Relaxed structures from a DFT study of an N dangling bond (backed by two Si and one Ga) near the interface of Si3N4 on the polar faces of GaN

They can include metastable forms and reference structures, such as a clean host or a free molecule. Learned potentials proposed many of the starting structures, and made any amorphous part.

A periodic cell (Ga75H20N146Si50, charge -1), relaxed in r2SCAN:
291
Lattice="11.4786 0 0 -0.4415 11.4701 0 -0.2932 -0.2245 23.9293" pbc="T T T"
H 7.243 10.304 0.019
N 10.16 1.232 0.444
N 0.032 6.629 0.544
N 9.183 4.405 0.685
N 1.685 0.433 0.839
N 6.993 1.966 0.795
N 3.838 2.714 0.836
N 0.762 3.567 0.836
N 6.132 4.981 0.762
N 2.166 8.857 0.829
N 10.538 9.636 0.78
N 4.303 11.091 0.778
N 3.057 5.777 0.862
N 8.303 7.357 0.924
N 5.264 8.079 0.89
N 7.416 10.405 1.008
Ga 8.738 2.499 1.25
Ga 10.134 7.84 1.347
Ga 9.231 10.974 1.315
Ga 6.528 0.275 1.446
Ga 0.402 1.679 1.359
Ga 5.691 3.172 1.406
Ga 10.95 4.875 1.418
Ga 4.752 6.262 1.412
Ga 1.783 7.03 1.365
Ga 0.84 10.184 1.385
Ga 3.372 0.902 1.452
Ga 2.583 4.086 1.462
Ga 7.845 5.561 1.459
Ga 3.916 9.34 1.49
Ga 6.998 8.616 1.556
N 0.354 1.743 3.335
N 8.794 2.506 3.267
N 10.965 4.834 3.338
N 1.691 7.091 3.349
N 10.104 7.848 3.308
N 9.218 10.939 3.294
N 6.531 0.198 3.397
N 3.472 0.949 3.401
N 5.652 3.262 3.365
N 2.569 4.004 3.404
N 7.873 5.551 3.378
N 4.813 6.318 3.381
N 3.907 9.365 3.408
N 0.813 10.124 3.358
N 7 8.614 3.459
Ga 1.679 0.451 3.99
Ga 10.089 1.238 3.993
Ga 7.011 1.998 3.962
Ga 3.899 2.735 4.028
Ga 0.801 3.511 3.999
Ga 9.209 4.268 3.984
Ga 6.1 5.031 4.021
Ga 3.023 5.808 3.985
Ga -0.054 6.604 4.018
Ga 8.35 7.337 4.019
Ga 2.119 8.864 4.023
Ga 10.528 9.649 3.977
Ga 7.454 10.429 4.008
Ga 5.227 8.085 4.059
Ga 4.342 11.159 4.056
N 7.004 1.989 5.928
N 9.211 4.276 5.932
N 3.019 5.807 5.946
N 10.524 9.65 5.932
N 1.683 0.458 5.958
N 10.089 1.225 5.952
N 3.899 2.745 5.975
N 0.806 3.513 5.95
N 6.112 5.034 5.96
N -0.07 6.586 5.961
N 8.34 7.347 5.956
N 5.224 8.098 5.99
N 2.126 8.878 5.968
N 7.451 10.416 5.955
N 4.34 11.161 5.996
Ga 6.558 0.21 6.606
Ga 3.443 0.966 6.625
Ga 0.374 1.733 6.628
Ga 8.76 2.493 6.593
Ga 5.671 3.244 6.598
Ga 2.574 4.025 6.604
Ga 10.976 4.791 6.594
Ga 7.881 5.555 6.568
Ga 4.782 6.302 6.605
Ga 1.709 7.088 6.598
Ga 10.1 7.883 6.61
Ga 7.001 8.629 6.584
Ga 3.891 9.374 6.617
Ga 0.802 10.152 6.627
Ga 9.212 10.913 6.618
N 8.755 2.498 8.538
N 5.664 3.238 8.544
N 10.989 4.795 8.54
N 7.876 5.568 8.5
N 4.786 6.29 8.547
N 1.714 7.091 8.536
N 6.994 8.632 8.521
N 6.545 0.197 8.559
N 3.442 0.968 8.573
N 0.383 1.731 8.591
N 2.574 4.021 8.556
N 10.105 7.912 8.554
N 3.888 9.36 8.551
N 0.807 10.147 8.59
N 9.209 10.912 8.568
Ga 9.201 4.301 9.135
Ga -0.059 6.606 9.146
Ga 8.331 7.358 9.129
Ga 5.232 8.086 9.148
Ga 10.081 1.225 9.214
Ga 6.99 1.978 9.202
Ga 3.894 2.751 9.223
Ga 0.828 3.516 9.246
Ga 6.126 5.018 9.166
Ga 3.01 5.802 9.205
Ga 2.128 8.864 9.23
Ga 7.443 10.404 9.213
Ga 4.317 11.146 9.187
Ga 1.699 0.443 9.283
Ga 10.534 9.693 9.314
N 8.342 7.379 11.038
N 10.061 1.244 11.136
N 9.195 4.345 11.05
N 6.138 4.984 11.113
N 3.003 5.803 11.146
N -0.061 6.639 11.06
N 5.242 8.048 11.079
N 4.273 11.1 11.113
N 1.703 0.424 11.246
N 6.989 1.962 11.162
N 3.891 2.756 11.171
N 0.826 3.533 11.235
N 2.142 8.836 11.183
N 7.424 10.399 11.162
N 10.539 9.755 11.33
Ga 8.775 2.56 11.713
Ga 10.955 4.87 11.66
Ga 7.871 5.625 11.725
Ga 4.795 6.253 11.71
Ga 10.09 7.911 11.737
Ga 6.999 8.598 11.705
Ga 6.476 0.158 11.752
Ga 0.342 1.71 11.847
Ga 5.663 3.211 11.785
Ga 1.673 7.054 11.821
Ga 3.93 9.291 11.756
Ga 3.468 0.958 11.873
Ga 2.601 4.05 11.927
Ga 0.912 10.106 12.015
Ga 9.103 11.029 12.001
H 3.614 1.098 13.438
H 0.234 1.537 13.385
N 6.031 -0.022 13.57
N 8.945 2.969 13.551
N 10.796 5.202 13.588
N 8.082 5.783 13.637
N 5.011 6.097 13.605
N 10.005 7.812 13.63
N 6.985 8.278 13.591
N 1.411 7.121 13.743
N 4.065 8.677 13.744
N 8.923 0.083 13.793
N 2.95 4.271 13.8
N 5.572 3.126 13.87
H -0.019 4.53 14.008
N 1.571 9.808 13.965
H 6.547 3.37 14.088
Si 9.146 4.575 14.092
Si 8.409 7.426 14.15
H 4.278 9.62 14.113
Si 5.501 7.605 14.194
Si -0.212 6.833 14.265
Si 4.557 4.639 14.355
H 0.449 2.653 14.451
Si 2.391 8.336 14.482
Si 5.635 1.314 14.614
Si 8.846 1.642 14.63
Si 6.989 11.171 14.562
N 0.548 3.398 15.147
N 7.26 1.368 15.293
Si 2.17 3.894 15.265
Si 0.889 10.586 15.259
N 1.503 0.797 15.501
N 10.682 10.595 15.701
N 9.211 4.342 15.758
N 4.65 0.457 15.924
N 10.083 1.822 15.882
N 3.359 2.728 15.853
N 5.707 7.637 15.905
N 8.478 7.856 15.858
N 6.592 10.172 15.901
N -0.378 6.787 16.019
N 4.709 4.82 16.088
Si -0.147 0.761 16.247
Si 10.603 3.436 16.164
N 2.816 8.034 16.172
Si 3.002 1.164 16.277
H 9.089 5.142 16.363
N 1.954 5.244 16.399
Si 7.048 8.598 16.426
Si 9.816 7.591 16.896
Si 4.389 7.916 16.898
N 1.323 10.039 16.914
Si 5.285 10.855 16.897
Si 4.535 3.327 16.979
H 6.425 2.054 17.055
Si 3.45 5.383 17.2
Si 0.499 5.737 17.15
Si -0.335 10.19 17.309
N 4.272 9.562 17.536
N 11.071 4.191 17.61
Si 2.535 9.163 17.605
N 5.703 2.357 17.72
H 6.813 6.041 17.835
N 2.583 1.345 17.932
N -0.148 0.309 18.003
N 10.334 8.903 17.957
N 9.403 6.435 18.088
N 4.07 6.686 18.101
N 7.098 8.762 18.147
N 6.866 0.11 18.171
N 3.499 3.993 18.202
H 2.003 0.619 18.323
H 8.768 2.122 18.6
N 0.613 6.727 18.595
Si 7.932 5.985 18.787
Si 2.666 2.723 18.933
Si 7.382 10.351 18.876
Si 10.063 3.873 19.044
Si 5.929 1.263 19.14
N 9.636 2.193 19.127
N 8.356 4.42 19.332
N 2.118 8.838 19.343
Si 10.365 0.673 19.41
Si 10.569 6.503 19.371
N 8.984 10.658 19.515
Si 10.121 9.286 19.648
Si 6.508 8.119 19.709
Si 4.281 6.268 19.821
Si 1.612 7.257 19.941
N 4.983 -0.068 19.952
N 1.291 3.019 19.965
N 3.797 2.302 20.134
N 10.924 4.966 20.077
N 5.433 4.895 20.171
N 7.503 6.855 20.244
N 2.572 5.85 20.279
N 9.907 7.761 20.326
N 4.902 7.916 20.271
N 6.643 9.747 20.315
N 6.398 2.465 20.367
Si 7.117 4.029 20.43
N 2.146 0.31 20.515
Si 1.121 4.645 20.609
N -0.02 9.878 20.611
Si 1.724 10.054 20.585
Si 3.779 0.738 20.792
Si 4.896 3.361 20.752
Si 4.787 9.731 20.799
N 10.99 0.93 21.137
Si 1.131 1.59 21.052
H -0.38 10.694 21.122
Si 8.696 7.365 21.468
H 0.173 8.226 21.527
N 0.711 7.36 21.57
N 3.145 9.868 21.68
Si 7.265 10.086 21.912
N 8.367 0.277 22.15
N 7.366 4.293 22.172
N 0.774 4.823 22.322
N 8.206 8.737 22.324
N 4.521 3.632 22.415
N 9.547 6.02 22.367
N 5.536 10.142 22.405
H 7.567 0.814 22.506
N 4.082 0.934 22.473
Si 9.807 1.253 22.494
N 1.676 2.295 22.539
N 10.121 3.029 22.523
H 5.502 6.118 22.564
Si -0.161 6.233 22.648
Si 8.97 4.391 22.836
Si 5.79 4.718 22.939
Si 3.43 2.401 23.042
Si 0.382 3.347 23.042
Si 4.056 10.822 22.955
H 1.93 8.63 23.736
H 10.172 9.395 23.688
H 7.957 7.288 23.843
H 5.009 7.911 23.8

A periodic cell (Ga75H20N146Si50, charge -1), relaxed in r2SCAN:
291
Lattice="11.4786 0 0 -0.4415 11.4701 0 -0.2932 -0.2245 23.9293" pbc="T T T"
H 7.23 10.314 0.025
N 10.16 1.232 0.446
N 0.035 6.628 0.543
N 9.183 4.403 0.685
N 1.684 0.435 0.841
N 6.992 1.968 0.798
N 3.838 2.716 0.833
N 0.763 3.567 0.833
N 6.133 4.982 0.758
N 2.166 8.86 0.83
N 10.538 9.637 0.782
N 4.301 11.094 0.783
N 3.057 5.78 0.863
N 8.304 7.358 0.925
N 5.264 8.082 0.891
N 7.415 10.408 1.013
Ga 8.738 2.5 1.25
Ga 10.135 7.84 1.345
Ga 9.231 10.976 1.316
Ga 6.526 0.278 1.45
Ga 0.401 1.682 1.359
Ga 5.69 3.176 1.404
Ga 10.951 4.875 1.416
Ga 4.754 6.263 1.409
Ga 1.783 7.032 1.365
Ga 0.839 10.186 1.386
Ga 3.371 0.906 1.452
Ga 2.583 4.088 1.459
Ga 7.846 5.562 1.456
Ga 3.916 9.341 1.491
Ga 6.998 8.618 1.558
N 0.352 1.749 3.335
N 8.793 2.512 3.267
N 10.964 4.839 3.337
N 10.103 7.853 3.308
N 9.217 10.945 3.295
N 6.529 0.205 3.401
N 3.47 0.956 3.402
N 5.65 3.269 3.364
N 2.567 4.01 3.403
N 7.872 5.557 3.377
N 4.813 6.324 3.38
N 1.689 7.096 3.35
N 3.906 9.37 3.409
N 0.811 10.129 3.359
N 6.999 8.619 3.461
Ga 1.677 0.458 3.989
Ga 10.087 1.245 3.992
Ga 7.009 2.006 3.96
Ga 3.897 2.743 4.027
Ga 0.8 3.517 3.999
Ga 9.207 4.275 3.984
Ga 6.099 5.038 4.021
Ga 3.022 5.814 3.983
Ga -0.056 6.609 4.018
Ga 8.349 7.342 4.018
Ga 2.118 8.869 4.023
Ga 10.527 9.653 3.976
Ga 7.453 10.435 4.008
Ga 5.226 8.091 4.059
Ga 4.339 11.165 4.055
N 7.002 2.001 5.926
N 9.209 4.287 5.933
N 3.017 5.817 5.946
N 10.522 9.657 5.932
N 1.679 0.468 5.958
N 10.086 1.237 5.951
N 3.896 2.756 5.974
N 0.803 3.524 5.951
N 6.11 5.046 5.961
N -0.072 6.595 5.964
N 8.339 7.356 5.957
N 5.222 8.108 5.99
N 2.125 8.886 5.969
N 7.449 10.426 5.956
N 4.336 11.17 5.995
Ga 6.553 0.223 6.599
Ga 3.439 0.977 6.622
Ga 0.371 1.745 6.628
Ga 8.756 2.504 6.594
Ga 5.668 3.256 6.598
Ga 2.571 4.035 6.604
Ga 10.973 4.8 6.598
Ga 7.88 5.566 6.571
Ga 4.779 6.313 6.604
Ga 1.706 7.097 6.599
Ga 10.097 7.891 6.611
Ga 6.999 8.638 6.582
Ga 3.889 9.384 6.617
Ga 0.8 10.161 6.624
Ga 9.212 10.925 6.612
N 6.539 0.215 8.549
N 8.748 2.513 8.54
N 5.659 3.255 8.542
N 10.982 4.806 8.546
N 7.874 5.585 8.505
N 4.782 6.309 8.548
N 1.709 7.103 8.538
N 6.991 8.645 8.523
N 3.437 0.982 8.568
N 0.378 1.746 8.591
N 2.569 4.036 8.556
N 10.101 7.923 8.558
N 3.885 9.373 8.554
N 0.805 10.158 8.586
N 9.21 10.929 8.562
Ga 9.194 4.313 9.144
Ga -0.063 6.616 9.149
Ga 8.329 7.373 9.131
Ga 5.228 8.103 9.146
Ga 10.075 1.243 9.216
Ga 6.982 1.995 9.205
Ga 3.889 2.764 9.225
Ga 6.121 5.033 9.165
Ga 3.007 5.815 9.206
Ga 2.124 8.876 9.23
Ga 7.441 10.428 9.189
Ga 4.314 11.164 9.182
Ga 1.694 0.455 9.278
Ga 0.826 3.529 9.251
Ga 10.533 9.707 9.309
N 10.054 1.267 11.138
N 9.18 4.363 11.064
N 6.133 5.011 11.105
N 3.005 5.822 11.147
N -0.067 6.65 11.066
N 8.337 7.404 11.056
N 5.247 8.076 11.092
N 7.425 10.432 11.132
N 4.272 11.122 11.108
N 1.694 0.435 11.235
N 6.976 1.98 11.161
N 3.882 2.77 11.164
N 0.822 3.55 11.241
N 2.141 8.849 11.185
N 10.538 9.77 11.323
Ga 6.47 0.187 11.742
Ga 8.76 2.574 11.737
Ga 10.945 4.879 11.671
Ga 7.857 5.645 11.726
Ga 4.794 6.276 11.709
Ga 10.099 7.931 11.74
Ga 7.004 8.642 11.652
Ga 0.34 1.723 11.848
Ga 5.652 3.236 11.805
Ga 1.672 7.064 11.823
Ga 3.923 9.321 11.752
Ga 3.457 0.977 11.872
Ga 2.604 4.063 11.933
Ga 0.91 10.123 12.015
Ga 9.109 11.053 11.988
H 3.575 1.045 13.428
H 0.232 1.522 13.381
N 8.891 2.949 13.576
N 10.751 5.21 13.59
N 8.057 5.871 13.649
N 5.045 6.168 13.604
N 10.031 7.853 13.64
N 5.642 11.327 13.575
N 1.407 7.114 13.745
N 7.02 8.571 13.655
N 8.857 -0.017 13.796
N 5.563 3.188 13.801
N 2.966 4.32 13.799
N 4.048 8.716 13.756
H -0.074 4.527 14.016
N 1.556 9.801 13.967
H 6.538 3.349 14.079
Si 9.082 4.581 14.097
H 4.216 9.67 14.118
Si 8.451 7.493 14.176
Si 5.471 7.674 14.22
Si 4.593 4.659 14.337
Si -0.213 6.826 14.272
Si 7.015 10.551 14.295
H 0.446 2.65 14.431
Si 2.373 8.333 14.491
Si 5.76 1.163 14.688
Si 8.714 1.564 14.669
N 0.542 3.399 15.123
Si 2.177 3.891 15.251
Si 0.882 10.582 15.263
N 7.203 1.547 15.412
N 1.493 0.791 15.5
N 10.679 10.576 15.709
N 10.058 1.797 15.85
N 3.357 2.714 15.836
N 9.198 4.356 15.757
N 4.651 0.395 15.915
N 5.717 7.63 15.916
N 8.49 7.872 15.88
N 6.615 10.134 15.916
N -0.374 6.782 16.023
Si 10.578 3.414 16.132
N 4.717 4.814 16.077
Si -0.169 0.752 16.237
N 2.82 8.031 16.172
Si 3.006 1.15 16.262
H 9.104 5.149 16.375
N 1.956 5.232 16.398
Si 7.055 8.569 16.492
Si 9.836 7.589 16.915
Si 4.387 7.902 16.908
N 1.33 10.036 16.917
Si 5.311 10.841 16.895
H 6.421 2.048 17.023
Si 4.546 3.306 16.955
Si 0.498 5.711 17.148
Si 3.457 5.363 17.194
Si -0.327 10.188 17.318
N 4.289 9.543 17.546
N 11.056 4.169 17.588
Si 2.545 9.164 17.611
N 5.691 2.323 17.713
H 6.813 6.044 17.847
N 2.6 1.324 17.923
N -0.153 0.304 18.003
N 10.351 8.897 17.971
N 9.403 6.432 18.094
N 4.074 6.668 18.1
N 6.875 0.083 18.178
N 3.509 3.974 18.188
N 7.112 8.737 18.188
H 2.018 0.599 18.313
H 8.785 2.1 18.55
N 0.613 6.708 18.593
Si 7.934 5.979 18.797
Si 2.675 2.707 18.919
Si 7.388 10.338 18.9
Si 10.06 3.857 19.03
Si 5.933 1.252 19.127
N 9.625 2.178 19.123
N 8.356 4.41 19.327
N 2.118 8.829 19.346
Si 10.364 0.666 19.411
Si 10.572 6.488 19.376
N 8.99 10.644 19.529
Si 6.508 8.102 19.744
Si 10.129 9.277 19.662
Si 4.282 6.253 19.821
Si 1.615 7.243 19.936
N 4.986 -0.079 19.955
N 1.295 3.005 19.952
N 3.792 2.295 20.137
N 10.923 4.945 20.068
N 5.436 4.884 20.168
N 2.573 5.835 20.273
N 7.508 6.838 20.263
N 9.912 7.749 20.331
N 4.899 7.9 20.283
N 6.643 9.735 20.334
N 6.398 2.452 20.362
Si 7.12 4.013 20.426
N 2.149 0.299 20.515
Si 1.123 4.629 20.6
N -0.016 9.868 20.628
Si 1.728 10.045 20.592
Si 4.898 3.35 20.747
Si 3.781 0.732 20.791
Si 4.788 9.727 20.807
Si 1.135 1.583 21.046
N 10.991 0.926 21.135
H -0.374 10.689 21.132
Si 8.703 7.354 21.477
H 0.183 8.217 21.527
N 0.717 7.348 21.566
N 3.146 9.859 21.688
Si 7.267 10.077 21.928
N 8.369 0.269 22.157
N 7.369 4.282 22.17
N 0.776 4.814 22.315
N 8.211 8.727 22.333
N 4.525 3.625 22.411
N 9.554 6.01 22.369
N 5.536 10.135 22.417
H 7.568 0.81 22.505
N 4.081 0.929 22.473
Si 9.809 1.248 22.494
N 1.676 2.288 22.534
N 10.122 3.022 22.523
H 5.506 6.112 22.557
Si -0.155 6.224 22.646
Si 8.972 4.383 22.835
Si 5.793 4.713 22.933
Si 3.431 2.398 23.038
Si 0.383 3.34 23.038
Si 4.055 10.819 22.96
H 1.931 8.633 23.737
H 10.172 9.396 23.69
H 7.956 7.295 23.844
H 5.01 7.916 23.801

A periodic cell (Ga75H20N146Si50, net moment 1 μB), relaxed in r2SCAN:
291
Lattice="11.4786 0 0 -0.4415 11.4701 0 -0.2932 -0.2245 23.9293" pbc="T T T"
H 7.257 10.302 0.023
N 10.161 1.23 0.447
N 0.033 6.629 0.545
N 9.182 4.403 0.686
N 1.688 0.433 0.844
N 6.994 1.966 0.798
N 3.84 2.713 0.839
N 0.762 3.566 0.839
N 6.131 4.98 0.762
N 2.169 8.858 0.834
N 10.542 9.637 0.785
N 4.304 11.091 0.782
N 3.058 5.777 0.865
N 8.305 7.357 0.928
N 5.266 8.08 0.895
N 7.42 10.405 1.013
Ga 8.739 2.499 1.253
Ga 10.136 7.841 1.348
Ga 9.235 10.973 1.321
Ga 6.531 0.274 1.448
Ga 0.405 1.679 1.362
Ga 5.692 3.172 1.409
Ga 10.95 4.875 1.419
Ga 4.753 6.263 1.413
Ga 1.785 7.03 1.366
Ga 0.844 10.184 1.39
Ga 3.374 0.902 1.458
Ga 2.584 4.086 1.465
Ga 7.846 5.562 1.458
Ga 3.919 9.34 1.495
Ga 7 8.616 1.56
N 0.361 1.744 3.34
N 8.8 2.507 3.271
N 10.971 4.836 3.34
N 10.11 7.851 3.311
N 9.225 10.941 3.3
N 6.536 0.2 3.402
N 3.478 0.951 3.409
N 5.657 3.264 3.37
N 2.574 4.005 3.409
N 7.878 5.554 3.379
N 4.818 6.322 3.384
N 1.697 7.094 3.353
N 3.913 9.369 3.415
N 0.82 10.127 3.365
N 7.005 8.617 3.464
Ga 1.686 0.454 3.994
Ga 10.096 1.241 3.994
Ga 7.016 2 3.961
Ga 3.904 2.737 4.031
Ga 0.807 3.513 3.999
Ga 9.214 4.272 3.982
Ga 6.105 5.034 4.019
Ga 3.027 5.811 3.984
Ga -0.048 6.607 4.017
Ga 8.356 7.34 4.016
Ga 2.125 8.866 4.026
Ga 10.535 9.651 3.978
Ga 7.46 10.432 4.008
Ga 5.232 8.088 4.06
Ga 4.348 11.162 4.06
N 7.013 1.993 5.934
N 9.221 4.282 5.932
N 3.026 5.811 5.95
N 10.536 9.654 5.937
N 1.696 0.463 5.969
N 10.101 1.23 5.957
N 3.907 2.747 5.983
N 0.815 3.516 5.956
N 6.12 5.04 5.961
N -0.061 6.591 5.963
N 8.35 7.352 5.957
N 5.231 8.103 5.995
N 2.136 8.884 5.977
N 7.46 10.421 5.96
N 4.349 11.166 6.006
Ga 6.568 0.214 6.604
Ga 3.453 0.971 6.631
Ga 0.386 1.737 6.629
Ga 8.772 2.499 6.586
Ga 5.679 3.252 6.592
Ga 2.582 4.03 6.602
Ga 10.986 4.797 6.589
Ga 7.89 5.561 6.562
Ga 4.789 6.307 6.601
Ga 1.717 7.093 6.597
Ga 10.109 7.887 6.606
Ga 7.01 8.632 6.579
Ga 3.9 9.379 6.62
Ga 0.813 10.158 6.63
Ga 9.224 10.917 6.612
N 8.771 2.506 8.537
N 5.673 3.249 8.544
N 11.002 4.802 8.539
N 7.887 5.577 8.497
N 4.794 6.299 8.548
N 1.725 7.1 8.539
N 7.004 8.637 8.521
N 6.559 0.203 8.569
N 3.459 0.973 8.596
N 0.4 1.735 8.603
N 2.586 4.027 8.563
N 10.118 7.919 8.555
N 3.9 9.37 8.564
N 0.823 10.16 8.605
N 9.225 10.917 8.567
Ga 9.215 4.313 9.122
Ga -0.048 6.612 9.142
Ga 8.344 7.365 9.122
Ga 5.244 8.091 9.143
Ga 10.095 1.229 9.206
Ga 7.005 1.995 9.181
Ga 3.908 2.764 9.219
Ga 0.838 3.524 9.243
Ga 6.138 5.03 9.156
Ga 3.019 5.811 9.2
Ga 2.138 8.869 9.231
Ga 7.463 10.404 9.197
Ga 4.336 11.148 9.188
Ga 1.714 0.451 9.294
Ga 10.549 9.696 9.308
N 9.207 4.359 11.04
N 8.354 7.391 11.036
N 10.078 1.245 11.134
N 7.004 1.987 11.146
N 6.151 5.001 11.106
N 3.011 5.81 11.146
N -0.052 6.647 11.06
N 5.252 8.056 11.08
N 3.909 2.771 11.186
N 0.833 3.54 11.237
N 2.153 8.844 11.189
N 7.449 10.401 11.153
N 4.306 11.104 11.151
N 1.74 0.44 11.297
N 10.561 9.763 11.333
Ga 6.534 0.186 11.691
Ga 8.795 2.577 11.68
Ga 10.963 4.881 11.657
Ga 7.883 5.638 11.714
Ga 4.803 6.261 11.703
Ga 10.101 7.917 11.737
Ga 7.009 8.602 11.699
Ga 3.514 0.982 11.828
Ga 5.688 3.242 11.786
Ga 1.679 7.058 11.82
Ga 3.936 9.279 11.76
Ga 0.349 1.727 11.856
Ga 2.599 4.067 11.927
Ga 0.926 10.105 12.032
Ga 9.131 11.024 11.984
H 0.211 1.542 13.39
N 6.124 0.063 13.542
H 3.926 1.198 13.502
N 8.947 2.971 13.525
N 10.792 5.201 13.589
N 8.079 5.791 13.63
N 5.001 6.11 13.6
N 10.006 7.817 13.63
N 6.985 8.299 13.595
N 1.406 7.121 13.742
N 8.938 0.057 13.794
N 2.939 4.267 13.801
N 4.064 8.686 13.752
N 5.559 3.154 13.861
H -0.026 4.527 14.009
N 1.577 9.813 13.972
H 6.53 3.363 14.119
Si 9.141 4.58 14.083
Si 8.41 7.433 14.15
Si 5.501 7.61 14.196
H 4.244 9.609 14.173
Si 4.545 4.654 14.349
Si -0.217 6.832 14.268
H 0.431 2.643 14.449
Si 5.395 1.313 14.526
Si 2.382 8.328 14.488
Si 8.876 1.632 14.568
Si 7.014 11.117 14.574
N 7.198 1.339 15.174
N 0.529 3.381 15.152
Si 2.155 3.885 15.264
Si 0.871 10.576 15.263
N 1.473 0.792 15.49
N 9.185 4.329 15.748
N 10.665 10.58 15.704
N 3.355 2.697 15.831
N 4.6 0.406 15.898
N 10.044 1.81 15.868
N 5.698 7.631 15.907
N 8.472 7.856 15.859
N 6.569 10.159 15.899
N -0.388 6.781 16.018
N 4.688 4.811 16.081
Si -0.177 0.748 16.246
Si 10.578 3.429 16.164
N 2.805 8.025 16.173
Si 2.959 1.146 16.288
H 9.059 5.129 16.355
N 1.939 5.231 16.396
Si 7.04 8.58 16.438
Si 9.81 7.586 16.901
Si 4.377 7.903 16.902
N 1.315 10.039 16.916
Si 5.257 10.839 16.899
Si 4.515 3.317 16.966
H 6.402 2.041 17.056
Si 3.433 5.375 17.201
Si 0.485 5.727 17.152
Si -0.346 10.185 17.317
N 4.259 9.549 17.538
N 11.052 4.182 17.606
Si 2.52 9.152 17.611
N 5.672 2.334 17.703
H 6.808 6.039 17.833
N 2.554 1.339 17.933
N -0.168 0.31 17.997
N 10.325 8.897 17.96
N 9.396 6.429 18.087
N 4.059 6.675 18.101
N 7.088 8.76 18.148
N 6.849 0.11 18.152
N 3.483 3.977 18.187
H 1.974 0.617 18.333
N 0.605 6.72 18.591
H 8.705 2.128 18.709
Si 7.924 5.981 18.789
Si 2.656 2.715 18.938
Si 7.369 10.35 18.876
Si 10.052 3.869 19.048
Si 5.902 1.256 19.144
N 9.628 2.191 19.131
N 8.347 4.414 19.329
N 2.107 8.831 19.343
Si 10.354 0.671 19.417
Si 10.563 6.498 19.373
N 8.972 10.656 19.511
Si 6.501 8.115 19.715
Si 10.108 9.281 19.653
Si 4.274 6.261 19.826
N 4.972 -0.082 19.947
Si 1.603 7.248 19.942
N 1.29 3.013 19.971
N 3.81 2.283 20.112
N 10.919 4.959 20.075
N 5.424 4.886 20.163
N 7.495 6.849 20.244
N 2.565 5.842 20.275
N 9.898 7.755 20.326
N 4.893 7.91 20.27
N 6.633 9.746 20.313
N 6.396 2.46 20.355
Si 7.11 4.026 20.432
N 2.137 0.305 20.514
Si 1.115 4.639 20.614
N -0.031 9.876 20.607
Si 1.714 10.049 20.588
Si 3.771 0.725 20.794
Si 4.891 3.352 20.75
Si 4.777 9.722 20.804
N 10.983 0.922 21.14
Si 1.124 1.583 21.06
H -0.389 10.691 21.122
Si 8.689 7.358 21.472
H 0.165 8.219 21.522
N 0.704 7.354 21.564
N 3.136 9.865 21.679
Si 7.257 10.084 21.915
N 8.36 0.275 22.153
N 7.361 4.288 22.171
N 0.769 4.819 22.324
N 8.197 8.734 22.32
N 4.515 3.624 22.41
N 9.543 6.016 22.367
N 5.528 10.136 22.404
H 7.562 0.81 22.517
N 4.077 0.93 22.471
Si 9.801 1.249 22.502
N 1.672 2.29 22.541
N 10.119 3.024 22.524
H 5.492 6.11 22.559
Si -0.165 6.229 22.651
Si 8.967 4.386 22.837
Si 5.784 4.713 22.94
Si 3.426 2.396 23.047
Si 0.378 3.343 23.046
Si 4.05 10.819 22.96
H 1.933 8.633 23.741
H 10.181 9.399 23.693
H 7.957 7.29 23.846
H 5.012 7.913 23.805
